Relaxed structures from a DFT study of interstitial H at the (011) twin boundary in C54 TiSi2

They can include metastable forms and reference structures, such as a clean host or a free molecule. Learned potentials proposed many of the starting structures, and made any amorphous part.

A periodic cell (HSi128Ti64), relaxed in r2SCAN with the first 40 atoms held:
193
Lattice="9.5577 5.9227 0 -9.5577 5.9227 0 0 0 23.9105" pbc="T T T"
Ti -0.637 1.711 0
Ti -4.143 4.672 0
Ti 0.637 4.673 0
Ti 5.416 4.672 0
Ti -5.416 7.634 0
Ti -0.637 7.634 0
Ti 4.142 7.634 0
Ti 0.637 10.595 0
Si -3 2.649 1.154
Si 1.779 2.649 1.154
Si -6.558 5.611 1.154
Si -1.779 5.611 1.154
Si 3 5.611 1.154
Si 7.779 5.611 1.154
Si -3 8.572 1.154
Si 1.779 8.572 1.154
Si 0.604 0.649 1.992
Si -5.383 3.61 1.992
Si -0.604 3.61 1.992
Si 4.175 3.611 1.992
Si -4.175 6.572 1.992
Si 0.604 6.572 1.992
Si 5.383 6.572 1.992
Si -0.604 9.533 1.992
Si 0.604 0.649 21.918
Si -5.383 3.61 21.918
Si -0.604 3.61 21.918
Si 4.175 3.611 21.918
Si -4.175 6.572 21.918
Si 0.604 6.572 21.918
Si 5.383 6.572 21.918
Si -0.604 9.533 21.918
Si -3 2.649 22.756
Si 1.779 2.649 22.756
Si -6.558 5.611 22.756
Si -1.779 5.611 22.756
Si 3 5.611 22.756
Si 7.779 5.611 22.756
Si -3 8.572 22.756
Si 1.779 8.572 22.756
Ti -1.778 1.574 3.027
Ti -3 4.534 3.027
Ti 1.778 4.534 3.027
Ti 6.557 4.534 3.027
Ti -6.558 7.497 3.027
Ti -1.779 7.497 3.028
Ti 3 7.497 3.028
Ti 1.778 10.456 3.027
Si 0.589 2.505 3.98
Si -5.37 5.466 3.977
Si -0.589 5.468 3.978
Si 4.188 5.466 3.977
Si -4.19 8.428 3.98
Si 0.588 8.427 3.979
Si 5.368 8.429 3.978
Si -0.59 11.388 3.978
Si -1.785 3.52 5.02
Si 2.989 3.517 5.022
Si -7.772 6.478 5.022
Si -2.992 6.478 5.021
Si 1.787 6.48 5.023
Si 6.566 6.479 5.02
Si -1.789 9.44 5.022
Si 2.989 9.44 5.022
Ti -0.598 1.477 5.977
Ti -4.185 4.439 5.976
Ti 0.596 4.44 5.977
Ti 5.374 4.439 5.974
Ti -5.377 7.398 5.977
Ti -0.597 7.398 5.978
Ti 4.181 7.399 5.974
Ti 0.594 10.36 5.979
Si -2.988 2.403 6.926
Si 1.784 2.398 6.931
Si -6.57 5.355 6.929
Si -1.79 5.36 6.932
Si 2.99 5.357 6.93
Si 7.764 5.36 6.931
Si -2.992 8.319 6.929
Si 1.787 8.317 6.934
Si 0.587 0.448 7.974
Si -5.372 3.409 7.974
Si -0.589 3.413 7.974
Si 4.186 3.388 7.958
Si -4.19 6.369 7.975
Si 0.586 6.37 7.979
Si 5.381 6.389 7.965
Si -0.599 9.333 7.97
Ti -1.78 1.384 8.922
Ti -3.001 4.34 8.927
Ti 1.785 4.346 8.942
Ti 6.542 4.343 8.932
Ti -6.562 7.291 8.921
Ti -1.785 7.304 8.928
Ti 2.999 7.3 8.932
Ti 1.775 10.264 8.926
Si 4.172 5.226 9.879
Si 0.594 2.298 9.955
Si -5.384 5.259 9.96
Si -0.611 5.266 9.963
Si -4.182 8.218 9.964
Si 0.586 8.24 9.958
Si 5.381 8.223 9.959
Si -0.608 11.188 9.958
Si 2.966 3.21 10.799
Si -1.781 3.265 10.803
Si -7.782 6.225 10.802
Si -3.002 6.224 10.803
Si 6.572 6.242 10.805
Si 1.737 6.254 10.8
Si -1.787 9.194 10.802
Si 2.994 9.191 10.803
H 3.945 5.334 11.778
Ti -0.641 1.237 11.958
Ti -4.146 4.2 11.955
Ti 0.637 4.202 11.955
Ti 5.38 4.217 11.955
Ti -5.417 7.15 11.959
Ti -0.645 7.172 11.957
Ti 4.145 7.165 11.958
Ti 0.628 10.129 11.956
Si 2.985 3.234 13.11
Si -1.78 3.266 13.11
Si -7.782 6.223 13.111
Si -3.002 6.222 13.11
Si 1.749 6.244 13.112
Si 6.561 6.234 13.11
Si -1.778 9.196 13.114
Si 2.993 9.194 13.11
Si -0.609 5.266 13.948
Si -4.176 8.22 13.947
Si 0.598 2.3 13.954
Si 4.178 5.237 14.022
Si -5.384 5.261 13.952
Si 0.592 8.235 13.953
Si 5.382 8.228 13.953
Si -0.607 11.192 13.953
Ti -1.781 1.384 14.986
Ti -3.002 4.34 14.985
Ti 1.782 4.343 14.976
Ti 6.549 4.34 14.985
Ti -6.561 7.298 14.985
Ti -1.783 7.305 14.982
Ti 2.999 7.301 14.977
Ti 1.775 10.264 14.987
Si 0.587 0.448 15.938
Si -5.372 3.408 15.937
Si -0.59 3.411 15.936
Si 4.188 3.397 15.946
Si -4.191 6.369 15.938
Si 0.586 6.37 15.934
Si 5.377 6.381 15.946
Si -0.597 9.332 15.941
Si -2.989 2.402 16.982
Si 1.785 2.398 16.978
Si -6.568 5.356 16.982
Si -1.79 5.358 16.981
Si 2.99 5.356 16.982
Si 7.766 5.358 16.982
Si -2.992 8.319 16.982
Si 1.787 8.318 16.977
Ti -0.598 1.475 17.936
Ti -4.185 4.441 17.932
Ti 0.596 4.441 17.932
Ti 5.374 4.44 17.936
Ti -5.376 7.397 17.935
Ti -0.596 7.396 17.936
Ti 4.182 7.397 17.938
Ti 0.595 10.362 17.931
Si -1.786 3.519 18.891
Si 2.99 3.517 18.89
Si -7.771 6.48 18.887
Si -2.992 6.48 18.889
Si 1.787 6.481 18.887
Si 6.566 6.481 18.889
Si -1.788 9.44 18.889
Si 2.99 9.44 18.889
Si 0.589 2.506 19.931
Si -5.369 5.466 19.932
Si -0.589 5.467 19.932
Si 4.188 5.466 19.933
Si -4.189 8.428 19.932
Si 0.589 8.429 19.931
Si 5.368 8.43 19.932
Si -0.589 11.389 19.931
Ti -1.778 1.574 20.882
Ti -3 4.534 20.885
Ti 1.778 4.533 20.885
Ti 6.557 4.533 20.885
Ti -6.558 7.497 20.882
Ti -1.778 7.497 20.882
Ti 3 7.497 20.882
Ti 1.778 10.456 20.885

A periodic cell (HSi128Ti64), relaxed in r2SCAN with the first 40 atoms held:
193
Lattice="9.5577 5.9227 0 -9.5577 5.9227 0 0 0 23.9105" pbc="T T T"
Ti -0.637 1.711 0
Ti -4.143 4.672 0
Ti 0.637 4.673 0
Ti 5.416 4.672 0
Ti -5.416 7.634 0
Ti -0.637 7.634 0
Ti 4.142 7.634 0
Ti 0.637 10.595 0
Si -3 2.649 1.154
Si 1.779 2.649 1.154
Si -6.558 5.611 1.154
Si -1.779 5.611 1.154
Si 3 5.611 1.154
Si 7.779 5.611 1.154
Si -3 8.572 1.154
Si 1.779 8.572 1.154
Si 0.604 0.649 1.992
Si -5.383 3.61 1.992
Si -0.604 3.61 1.992
Si 4.175 3.611 1.992
Si -4.175 6.572 1.992
Si 0.604 6.572 1.992
Si 5.383 6.572 1.992
Si -0.604 9.533 1.992
Si 0.604 0.649 21.918
Si -5.383 3.61 21.918
Si -0.604 3.61 21.918
Si 4.175 3.611 21.918
Si -4.175 6.572 21.918
Si 0.604 6.572 21.918
Si 5.383 6.572 21.918
Si -0.604 9.533 21.918
Si -3 2.649 22.756
Si 1.779 2.649 22.756
Si -6.558 5.611 22.756
Si -1.779 5.611 22.756
Si 3 5.611 22.756
Si 7.779 5.611 22.756
Si -3 8.572 22.756
Si 1.779 8.572 22.756
Ti -1.778 1.574 3.028
Ti -3.001 4.535 3.027
Ti 1.779 4.534 3.028
Ti 6.557 4.534 3.027
Ti -6.558 7.497 3.029
Ti -1.779 7.497 3.028
Ti 3 7.497 3.028
Ti 1.778 10.457 3.027
Si 0.59 2.505 3.979
Si -5.369 5.468 3.977
Si -0.589 5.467 3.978
Si 4.189 5.465 3.976
Si -4.191 8.429 3.98
Si 0.589 8.428 3.98
Si 5.367 8.43 3.979
Si -0.591 11.389 3.977
Si -1.787 3.519 5.019
Si 2.989 3.518 5.026
Si -7.771 6.483 5.024
Si -2.993 6.48 5.019
Si 1.786 6.479 5.021
Si 6.565 6.479 5.02
Si -1.789 9.44 5.021
Si 2.99 9.443 5.022
Ti -0.597 1.477 5.974
Ti -4.185 4.443 5.977
Ti 0.596 4.438 5.979
Ti 5.372 4.438 5.978
Ti -5.376 7.4 5.977
Ti -0.598 7.398 5.976
Ti 4.18 7.401 5.973
Ti 0.594 10.363 5.977
Si -2.99 2.404 6.925
Si 1.787 2.393 6.94
Si -6.569 5.359 6.931
Si -1.794 5.364 6.93
Si 2.988 5.359 6.931
Si 7.768 5.358 6.923
Si -2.993 8.319 6.93
Si 1.785 8.318 6.926
Si 0.58 0.444 7.972
Si -5.37 3.412 7.972
Si -0.603 3.413 7.962
Si 4.19 3.411 7.985
Si -4.195 6.373 7.975
Si 0.588 6.371 7.977
Si 5.379 6.381 7.955
Si -0.594 9.329 7.97
Ti -1.784 1.384 8.924
Ti -3.005 4.344 8.926
Ti 1.778 4.339 8.926
Ti 6.559 4.347 8.922
Ti -1.783 7.302 8.927
Ti 2.995 7.31 8.923
Ti 1.776 10.257 8.922
Ti -6.568 7.313 8.966
Si 0.55 2.322 9.939
Si 4.224 5.315 9.929
Si -4.146 8.227 9.948
Si -5.378 5.251 9.958
Si -0.604 5.263 9.961
Si 0.595 8.221 9.957
Si 5.379 8.228 9.961
Si -0.636 11.166 9.952
Si -1.793 3.27 10.807
Si 3.039 3.436 10.849
Si -7.908 6.169 10.766
Si -2.989 6.219 10.807
Si 1.781 6.232 10.802
Si 6.564 6.235 10.808
H -6.771 7.609 10.8
Si -1.791 9.18 10.808
Si 2.993 9.185 10.803
Ti -0.636 1.245 11.953
Ti -4.146 4.202 11.958
Ti 0.643 4.198 11.954
Ti 5.406 4.204 11.951
Ti -5.407 7.175 11.956
Ti -0.635 7.162 11.959
Ti 4.142 7.166 11.958
Ti 0.622 10.101 11.963
Si -1.779 3.265 13.113
Si 3.004 3.272 13.138
Si -7.782 6.218 13.096
Si -2.994 6.224 13.11
Si 1.775 6.228 13.112
Si 6.553 6.226 13.115
Si -1.782 9.189 13.114
Si 2.999 9.191 13.108
Si -5.383 5.267 13.949
Si -0.606 11.19 13.949
Si 0.603 2.299 13.95
Si -0.603 5.263 13.952
Si 4.176 5.27 13.957
Si -4.172 8.227 13.955
Si 0.599 8.223 13.957
Si 5.38 8.227 13.952
Ti -1.781 1.381 14.984
Ti -3.002 4.34 14.985
Ti 1.773 4.341 14.993
Ti 6.554 4.341 14.989
Ti -6.562 7.3 14.981
Ti -1.781 7.304 14.983
Ti 2.998 7.306 14.983
Ti 1.776 10.264 14.982
Si 0.586 0.446 15.938
Si -5.371 3.409 15.938
Si -0.593 3.408 15.937
Si 4.186 3.405 15.94
Si -4.192 6.369 15.938
Si 0.587 6.371 15.938
Si 5.367 6.371 15.94
Si -0.593 9.331 15.939
Si -2.993 2.398 16.98
Si 1.786 2.395 16.981
Si -6.57 5.356 16.981
Si -1.79 5.356 16.981
Si 2.99 5.357 16.982
Si 7.768 5.357 16.982
Si -2.993 8.319 16.981
Si 1.786 8.321 16.98
Ti -0.597 1.474 17.936
Ti -4.185 4.441 17.932
Ti 0.595 4.44 17.932
Ti 5.374 4.44 17.933
Ti -5.376 7.396 17.936
Ti -0.598 7.397 17.937
Ti 4.182 7.397 17.936
Ti 0.594 10.363 17.932
Si -1.788 3.517 18.889
Si 2.991 3.517 18.889
Si -7.771 6.48 18.888
Si -2.992 6.48 18.888
Si 1.787 6.48 18.888
Si 6.566 6.48 18.888
Si -1.788 9.44 18.89
Si 2.99 9.44 18.889
Si 0.589 2.506 19.931
Si -5.369 5.466 19.932
Si -0.59 5.466 19.932
Si 4.189 5.466 19.932
Si -4.19 8.429 19.931
Si 0.589 8.429 19.931
Si 5.368 8.429 19.931
Si -0.59 11.389 19.932
Ti -1.779 1.574 20.882
Ti -3 4.533 20.885
Ti 1.778 4.533 20.885
Ti 6.557 4.533 20.885
Ti -6.557 7.497 20.882
Ti -1.779 7.497 20.883
Ti 3 7.497 20.882
Ti 1.779 10.456 20.885

A periodic cell (HSi128Ti64), relaxed in r2SCAN with the first 40 atoms held:
193
Lattice="9.5577 5.9227 0 -9.5577 5.9227 0 0 0 23.9105" pbc="T T T"
Ti -0.637 1.711 0
Ti -4.143 4.672 0
Ti 0.637 4.673 0
Ti 5.416 4.672 0
Ti -5.416 7.634 0
Ti -0.637 7.634 0
Ti 4.142 7.634 0
Ti 0.637 10.595 0
Si -3 2.649 1.154
Si 1.779 2.649 1.154
Si -6.558 5.611 1.154
Si -1.779 5.611 1.154
Si 3 5.611 1.154
Si 7.779 5.611 1.154
Si -3 8.572 1.154
Si 1.779 8.572 1.154
Si 0.604 0.649 1.992
Si -5.383 3.61 1.992
Si -0.604 3.61 1.992
Si 4.175 3.611 1.992
Si -4.175 6.572 1.992
Si 0.604 6.572 1.992
Si 5.383 6.572 1.992
Si -0.604 9.533 1.992
Si 0.604 0.649 21.918
Si -5.383 3.61 21.918
Si -0.604 3.61 21.918
Si 4.175 3.611 21.918
Si -4.175 6.572 21.918
Si 0.604 6.572 21.918
Si 5.383 6.572 21.918
Si -0.604 9.533 21.918
Si -3 2.649 22.756
Si 1.779 2.649 22.756
Si -6.558 5.611 22.756
Si -1.779 5.611 22.756
Si 3 5.611 22.756
Si 7.779 5.611 22.756
Si -3 8.572 22.756
Si 1.779 8.572 22.756
Ti -1.777 1.575 3.027
Ti -3 4.534 3.028
Ti 1.779 4.535 3.025
Ti 6.558 4.535 3.028
Ti -6.556 7.497 3.025
Ti -1.779 7.495 3.028
Ti 2.999 7.498 3.027
Ti 1.779 10.453 3.025
Si 0.589 2.504 3.973
Si -5.366 5.464 3.975
Si -0.589 5.465 3.98
Si 4.199 5.479 3.974
Si -4.189 8.428 3.978
Si 0.588 8.425 3.979
Si 5.368 8.428 3.981
Si -0.593 11.387 3.978
Si -1.789 3.519 5.026
Si 3.017 3.545 5.011
Si -7.771 6.441 4.992
Si -2.995 6.479 5.019
Si 1.788 6.478 5.023
Si 6.571 6.485 5.023
Si -1.789 9.439 5.021
Si 2.992 9.436 5.021
Ti -0.589 1.479 5.985
Ti -4.186 4.438 5.978
Ti 0.596 4.436 5.978
Ti 5.378 4.446 5.973
Ti -5.382 7.4 5.977
Ti -0.596 7.399 5.978
Ti 4.183 7.397 5.981
Ti 0.592 10.35 5.975
Si 1.797 2.326 6.788
Si -2.994 2.398 6.934
Si -6.569 5.345 6.928
Si -1.801 5.37 6.929
Si 2.989 5.35 6.935
Si 7.764 5.353 6.929
Si -2.992 8.32 6.929
Si 1.788 8.315 6.933
Si 0.556 0.384 7.96
Si -5.369 3.409 7.978
Si -0.632 3.438 7.969
Si 4.217 3.423 7.977
Si -4.193 6.374 7.976
Si 0.584 6.373 7.982
Si 5.371 6.374 7.978
Si -0.594 9.328 7.975
H 1.602 2.526 8.564
Ti -1.774 1.385 8.933
Ti -3.007 4.347 8.929
Ti 1.771 4.339 8.94
Ti 6.555 4.341 8.931
Ti -6.561 7.317 8.911
Ti -1.785 7.304 8.93
Ti 2.997 7.305 8.931
Ti 1.778 10.259 8.933
Si 0.523 2.334 10.037
Si -5.391 5.263 9.965
Si -0.615 5.268 9.97
Si 4.18 5.276 9.963
Si -4.174 8.226 9.968
Si 0.596 8.226 9.963
Si 5.375 8.23 9.964
Si -0.615 11.186 9.974
Si -1.815 3.274 10.823
Si 3.023 3.285 10.82
Si -7.79 6.248 10.799
Si -3.004 6.23 10.808
Si 1.777 6.236 10.812
Si 6.554 6.232 10.807
Si -1.787 9.188 10.807
Si 2.993 9.189 10.808
Ti -0.653 1.234 11.98
Ti -4.15 4.208 11.962
Ti 0.633 4.208 11.96
Ti 5.41 4.207 11.959
Ti -5.421 7.163 11.962
Ti -0.642 7.168 11.962
Ti 4.138 7.168 11.962
Ti 0.634 10.132 11.959
Si -1.78 3.272 13.125
Si 2.997 3.269 13.121
Si -7.783 6.232 13.11
Si -3.006 6.23 13.115
Si 1.774 6.231 13.118
Si 6.546 6.229 13.117
Si -1.784 9.192 13.114
Si 2.996 9.193 13.115
Si 0.599 2.305 13.96
Si -5.388 5.268 13.956
Si -0.609 5.271 13.956
Si 4.17 5.268 13.955
Si -4.18 8.229 13.954
Si 0.599 8.231 13.954
Si 5.376 8.231 13.957
Si -0.609 11.186 13.957
Ti -1.783 1.383 14.986
Ti -3.006 4.344 14.991
Ti 1.773 4.343 14.991
Ti 6.553 4.342 14.989
Ti -6.563 7.306 14.986
Ti -1.783 7.308 14.986
Ti 2.996 7.307 14.987
Ti 1.774 10.266 14.988
Si 0.586 0.449 15.94
Si -5.374 3.411 15.941
Si -0.595 3.41 15.942
Si 4.185 3.41 15.941
Si -4.194 6.374 15.94
Si 0.585 6.374 15.94
Si 5.364 6.372 15.939
Si -0.593 9.332 15.941
Si -2.995 2.398 16.982
Si 1.784 2.399 16.983
Si -6.57 5.359 16.983
Si -1.792 5.36 16.983
Si 2.988 5.359 16.983
Si 7.767 5.359 16.983
Si -2.995 8.322 16.983
Si 1.784 8.322 16.982
Ti -0.598 1.475 17.939
Ti -4.186 4.442 17.934
Ti 0.593 4.442 17.934
Ti 5.372 4.442 17.934
Ti -5.378 7.398 17.939
Ti -0.599 7.398 17.939
Ti 4.181 7.398 17.938
Ti 0.593 10.365 17.934
Si -1.789 3.519 18.89
Si 2.99 3.519 18.891
Si -7.772 6.481 18.89
Si -2.993 6.481 18.89
Si 1.786 6.482 18.889
Si 6.565 6.481 18.889
Si -1.789 9.441 18.891
Si 2.99 9.441 18.89
Si 0.589 2.507 19.932
Si -5.369 5.467 19.933
Si -0.591 5.467 19.933
Si 4.188 5.468 19.933
Si -4.19 8.43 19.933
Si 0.589 8.43 19.933
Si 5.367 8.43 19.932
Si -0.591 11.39 19.933
Ti -1.779 1.575 20.883
Ti -3.001 4.533 20.886
Ti 1.778 4.534 20.886
Ti 6.557 4.534 20.886
Ti -6.557 7.498 20.883
Ti -1.779 7.498 20.883
Ti 3 7.498 20.883
Ti 1.778 10.456 20.886

A periodic cell (HSi128Ti64), relaxed in r2SCAN with the first 40 atoms held:
193
Lattice="9.5577 5.9227 0 -9.5577 5.9227 0 0 0 23.9105" pbc="T T T"
Ti -0.637 1.711 0
Ti -4.143 4.672 0
Ti 0.637 4.673 0
Ti 5.416 4.672 0
Ti -5.416 7.634 0
Ti -0.637 7.634 0
Ti 4.142 7.634 0
Ti 0.637 10.595 0
Si -3 2.649 1.154
Si 1.779 2.649 1.154
Si -6.558 5.611 1.154
Si -1.779 5.611 1.154
Si 3 5.611 1.154
Si 7.779 5.611 1.154
Si -3 8.572 1.154
Si 1.779 8.572 1.154
Si 0.604 0.649 1.992
Si -5.383 3.61 1.992
Si -0.604 3.61 1.992
Si 4.175 3.611 1.992
Si -4.175 6.572 1.992
Si 0.604 6.572 1.992
Si 5.383 6.572 1.992
Si -0.604 9.533 1.992
Si 0.604 0.649 21.918
Si -5.383 3.61 21.918
Si -0.604 3.61 21.918
Si 4.175 3.611 21.918
Si -4.175 6.572 21.918
Si 0.604 6.572 21.918
Si 5.383 6.572 21.918
Si -0.604 9.533 21.918
Si -3 2.649 22.756
Si 1.779 2.649 22.756
Si -6.558 5.611 22.756
Si -1.779 5.611 22.756
Si 3 5.611 22.756
Si 7.779 5.611 22.756
Si -3 8.572 22.756
Si 1.779 8.572 22.756
Ti -1.778 1.574 3.027
Ti -3 4.534 3.027
Ti 1.778 4.534 3.027
Ti 6.557 4.534 3.027
Ti -6.558 7.497 3.027
Ti -1.779 7.497 3.028
Ti 3 7.497 3.027
Ti 1.778 10.457 3.027
Si 0.589 2.505 3.98
Si -5.369 5.466 3.977
Si -0.589 5.467 3.978
Si 4.188 5.466 3.977
Si -4.19 8.428 3.979
Si 0.589 8.428 3.979
Si 5.368 8.429 3.978
Si -0.59 11.389 3.978
Si -1.786 3.519 5.02
Si 2.99 3.517 5.021
Si -7.771 6.479 5.022
Si -2.991 6.479 5.021
Si 1.787 6.48 5.023
Si 6.567 6.479 5.02
Si -1.788 9.44 5.022
Si 2.99 9.441 5.022
Ti -0.598 1.477 5.977
Ti -4.184 4.439 5.976
Ti 0.596 4.44 5.977
Ti 5.374 4.439 5.974
Ti -5.376 7.399 5.977
Ti -0.596 7.399 5.977
Ti 4.182 7.399 5.974
Ti 0.595 10.361 5.978
Si -2.989 2.402 6.928
Si 1.785 2.398 6.932
Si -6.569 5.357 6.93
Si -1.79 5.36 6.931
Si 2.99 5.357 6.929
Si 7.766 5.36 6.93
Si -2.992 8.319 6.928
Si 1.787 8.318 6.933
Si 0.588 0.449 7.974
Si -5.372 3.409 7.973
Si -0.589 3.412 7.974
Si 4.188 3.398 7.965
Si -4.19 6.37 7.975
Si 0.587 6.371 7.978
Si 5.378 6.382 7.966
Si -0.597 9.333 7.97
Ti -1.781 1.383 8.924
Ti -3.001 4.341 8.927
Ti 1.782 4.345 8.937
Ti 6.55 4.341 8.927
Ti -6.561 7.297 8.924
Ti -1.783 7.304 8.927
Ti 2.999 7.301 8.931
Ti 1.775 10.264 8.925
Si 4.179 5.237 9.887
Si 0.598 2.3 9.957
Si -5.383 5.26 9.958
Si -0.609 5.266 9.963
Si -4.177 8.219 9.964
Si 0.591 8.236 9.958
Si 5.382 8.228 9.958
Si -0.606 11.191 9.958
Si 2.984 3.233 10.801
Si -1.781 3.266 10.802
Si -7.781 6.225 10.801
Si -3.001 6.224 10.802
Si 1.749 6.246 10.8
Si 6.56 6.236 10.801
Si -1.779 9.195 10.798
Si 2.992 9.194 10.802
Ti -0.641 1.238 11.956
Ti -4.146 4.201 11.955
Ti 0.637 4.202 11.956
Ti 5.38 4.218 11.955
Ti -5.417 7.15 11.955
Ti -0.645 7.172 11.956
Ti 4.145 7.165 11.955
Ti 0.628 10.13 11.955
H 3.945 5.335 12.13
Si 2.967 3.212 13.112
Si -1.78 3.267 13.109
Si -7.782 6.224 13.11
Si -3.003 6.223 13.109
Si 6.571 6.24 13.107
Si 1.736 6.253 13.112
Si -1.785 9.195 13.11
Si 2.994 9.192 13.109
Si -0.611 5.267 13.947
Si -4.181 8.219 13.947
Si 0.595 2.299 13.956
Si 4.171 5.227 14.031
Si -5.384 5.26 13.951
Si 0.587 8.241 13.953
Si 5.381 8.223 13.952
Si -0.609 11.19 13.952
Ti -1.781 1.385 14.987
Ti -3.002 4.34 14.985
Ti 1.785 4.346 14.97
Ti 6.542 4.343 14.98
Ti -6.563 7.292 14.988
Ti -1.785 7.305 14.981
Ti 2.999 7.301 14.977
Ti 1.775 10.264 14.986
Si 0.586 0.448 15.938
Si -5.372 3.408 15.937
Si -0.589 3.413 15.937
Si -4.19 6.368 15.937
Si 0.585 6.369 15.933
Si 5.38 6.388 15.948
Si -0.599 9.332 15.941
Si 4.186 3.388 15.953
Si -2.988 2.404 16.983
Si 1.784 2.398 16.979
Si -6.569 5.354 16.982
Si -1.79 5.358 16.98
Si 2.99 5.356 16.981
Si 7.764 5.358 16.981
Si -2.993 8.319 16.981
Si 1.787 8.317 16.976
Ti -0.598 1.475 17.936
Ti -4.185 4.441 17.933
Ti 0.596 4.442 17.932
Ti 5.374 4.44 17.935
Ti -5.376 7.396 17.935
Ti -0.597 7.397 17.935
Ti 4.181 7.398 17.939
Ti 0.594 10.362 17.93
Si -1.785 3.519 18.892
Si 2.99 3.517 18.89
Si -7.772 6.48 18.888
Si -2.992 6.48 18.888
Si 1.787 6.482 18.886
Si 6.566 6.48 18.89
Si -1.789 9.44 18.889
Si 2.989 9.44 18.889
Si 0.589 2.506 19.931
Si -5.369 5.467 19.932
Si -0.588 5.468 19.931
Si 4.188 5.466 19.933
Si -4.19 8.429 19.931
Si 0.589 8.429 19.931
Si 5.368 8.43 19.932
Si -0.59 11.389 19.931
Ti -1.778 1.574 20.882
Ti -3 4.534 20.885
Ti 1.778 4.533 20.885
Ti 6.557 4.533 20.885
Ti -6.558 7.497 20.882
Ti -1.779 7.497 20.882
Ti 3 7.497 20.882
Ti 1.778 10.456 20.885
